Relaxed crystal structures

Cd3ZnS4 (Pmn21), relaxed in r2SCAN:
{"group": "Pmn2_1", "cell": {"a": 8.137, "b": 7.048, "c": 6.639}, "sites": [["Zn", "2a", 0, 0.8305, 0], ["Cd", "2a", 0, 0.1597, 0.4994], ["Cd", "4b", 0.2485, 0.3308, 0.0016], ["S", "2a", 0, 0.8274, 0.3523], ["S", "2a", 0, 0.1437, 0.8833], ["S", "4b", 0.2633, 0.3255, 0.385]]}
